Relaxed point defects in Lu2CuGa3 (P3m1)

Each is one defect in a periodic cell, named by the atoms that it adds and removes. Nearby atoms may have rearranged, and its site needn't be the most stable one. Unless it was free, the lattice is the bulk crystal's, which may come from another functional.

One Lu vacancy (Cu9Ga27Lu17), relaxed in r2SCAN:
53
Lattice="6.4309 -3.7129 -6.9838 0 7.4258 -6.9838 6.4309 3.7129 6.9838" pbc="T T T"
Lu 6.431 3.713 -13.904
Ga 6.431 1.393 -9.33
Ga 4.422 4.873 -9.33
Ga 8.44 4.873 -9.33
Ga 6.431 -1.201 -8.53
Ga 4.273 2.467 -8.478
Ga 8.589 2.467 -8.478
Ga 2.176 6.17 -8.53
Ga 6.431 6.205 -8.478
Ga 10.686 6.17 -8.53
Lu 4.303 -0.016 -6.983
Lu 8.559 -0.016 -6.983
Lu 2.137 3.735 -6.983
Lu 6.431 3.713 -7.032
Lu 10.724 3.735 -6.983
Lu 4.265 7.42 -6.983
Lu 8.596 7.42 -6.983
Cu 4.286 2.474 -5.654
Cu 8.576 2.474 -5.654
Cu 6.431 6.19 -5.654
Cu 6.431 -1.199 -5.647
Cu 2.177 6.169 -5.647
Cu 10.685 6.169 -5.647
Ga 6.431 1.247 -5.195
Ga 4.296 4.946 -5.195
Ga 8.566 4.946 -5.195
Lu 4.273 -0.016 -3.7
Lu 8.589 -0.016 -3.7
Lu 2.123 3.708 -3.7
Lu 6.431 3.713 -3.706
Lu 10.739 3.708 -3.7
Lu 4.281 7.446 -3.7
Lu 8.581 7.446 -3.7
Ga 2.129 1.229 -2.199
Ga 6.431 1.234 -2.204
Ga 10.733 1.229 -2.199
Ga 4.284 4.952 -2.204
Ga 8.577 4.952 -2.204
Ga 6.431 8.681 -2.199
Ga 4.281 2.472 -1.504
Ga 8.581 2.472 -1.504
Ga 6.431 6.195 -1.504
Lu 6.431 3.713 -0.006
Cu 4.284 2.473 1.344
Cu 8.578 2.473 1.344
Cu 6.431 6.192 1.344
Ga 6.431 1.236 1.772
Ga 4.286 4.951 1.772
Ga 8.576 4.951 1.772
Ga 2.059 1.189 1.86
Ga 10.803 1.189 1.86
Ga 6.431 8.761 1.86
Lu 6.431 3.713 3.285

One Cu vacancy (Cu8Ga27Lu18), relaxed in r2SCAN:
53
Lattice="6.4309 -3.7129 -6.9838 0 7.4258 -6.9838 6.4309 3.7129 6.9838" pbc="T T T"
Lu 6.431 3.698 -10.675
Ga 6.431 1.235 -9.199
Ga 4.274 4.943 -9.182
Ga 8.588 4.943 -9.182
Ga 6.431 -1.238 -8.651
Ga 4.292 2.447 -8.476
Ga 8.569 2.447 -8.476
Ga 2.122 6.206 -8.476
Ga 6.431 6.188 -8.512
Ga 10.74 6.206 -8.476
Lu 6.431 -3.559 -6.953
Lu 4.421 -0.077 -6.953
Lu 8.441 -0.077 -6.953
Lu 2.151 3.717 -6.989
Lu 6.431 3.713 -6.982
Lu 10.711 3.717 -6.989
Lu 4.288 7.425 -6.982
Lu 8.574 7.425 -6.982
Cu 4.291 2.462 -5.651
Cu 8.57 2.462 -5.651
Cu 2.135 6.198 -5.651
Cu 10.727 6.198 -5.651
Cu 6.431 6.188 -5.633
Ga 6.431 1.268 -5.163
Ga 4.285 4.949 -5.218
Ga 8.577 4.949 -5.218
Lu 4.274 0.008 -3.691
Lu 8.588 0.008 -3.691
Lu 2.131 3.706 -3.73
Lu 10.73 3.706 -3.73
Lu 6.431 3.755 -3.683
Lu 4.324 7.405 -3.683
Lu 8.538 7.405 -3.683
Ga 2.142 1.239 -2.215
Ga 10.72 1.239 -2.215
Ga 6.431 1.253 -2.198
Ga 4.269 4.94 -2.185
Ga 8.593 4.94 -2.185
Ga 6.431 8.684 -2.185
Ga 4.261 2.485 -1.492
Ga 8.601 2.485 -1.492
Ga 6.431 6.188 -1.518
Lu 6.431 3.705 -0.006
Cu 4.274 2.478 1.333
Cu 8.588 2.478 1.333
Cu 6.431 6.188 1.305
Ga 4.27 4.941 1.738
Ga 8.592 4.941 1.738
Ga 6.431 8.683 1.738
Ga 2.17 1.222 1.821
Ga 6.431 1.241 1.765
Ga 10.692 1.222 1.821
Lu 6.431 3.727 3.254

One Ga vacancy (Cu9Ga26Lu18), relaxed in r2SCAN:
53
Lattice="6.4309 -3.7129 -6.9838 0 7.4258 -6.9838 6.4309 3.7129 6.9838" pbc="T T T"
Lu 6.431 3.752 -10.683
Ga 6.431 1.259 -9.184
Ga 4.39 5.01 -9.053
Ga 8.472 5.01 -9.053
Ga 6.431 -1.238 -8.517
Ga 4.285 2.5 -8.511
Ga 8.577 2.5 -8.511
Ga 2.163 6.174 -8.511
Ga 10.698 6.174 -8.511
Lu 6.431 3.834 -7.022
Lu 4.392 7.365 -7.022
Lu 8.469 7.365 -7.022
Cu 6.431 -1.238 -5.695
Cu 4.304 2.48 -5.664
Cu 8.558 2.48 -5.664
Cu 2.156 6.2 -5.664
Cu 10.706 6.2 -5.664
Ga 6.431 1.225 -5.257
Ga 4.278 4.945 -5.178
Ga 8.583 4.945 -5.178
Cu 6.431 6.188 -5.238
Lu 4.321 -0.019 -3.699
Lu 8.541 -0.019 -3.699
Lu 6.431 3.619 -3.69
Lu 2.127 3.703 -3.707
Lu 10.735 3.703 -3.707
Lu 4.206 7.473 -3.69
Lu 8.656 7.473 -3.69
Ga 2.162 1.227 -2.2
Ga 10.7 1.227 -2.2
Ga 4.282 4.947 -2.219
Ga 8.58 4.947 -2.219
Ga 6.431 8.669 -2.219
Ga 6.431 1.119 -2.069
Ga 4.31 2.465 -1.527
Ga 8.552 2.465 -1.527
Ga 6.431 6.188 -1.547
Lu 2.159 3.721 -0.024
Lu 6.431 3.715 -0.015
Lu 10.703 3.721 -0.024
Lu 4.289 7.425 -0.015
Lu 8.572 7.425 -0.015
Lu 6.431 11.121 -0.024
Cu 4.283 2.459 1.32
Cu 8.579 2.459 1.32
Cu 6.431 6.188 1.348
Ga 2.133 1.244 1.727
Ga 10.729 1.244 1.727
Ga 6.431 1.248 1.806
Ga 4.272 4.942 1.771
Ga 8.589 4.942 1.771
Ga 6.431 8.681 1.771
Lu 6.431 3.732 3.277
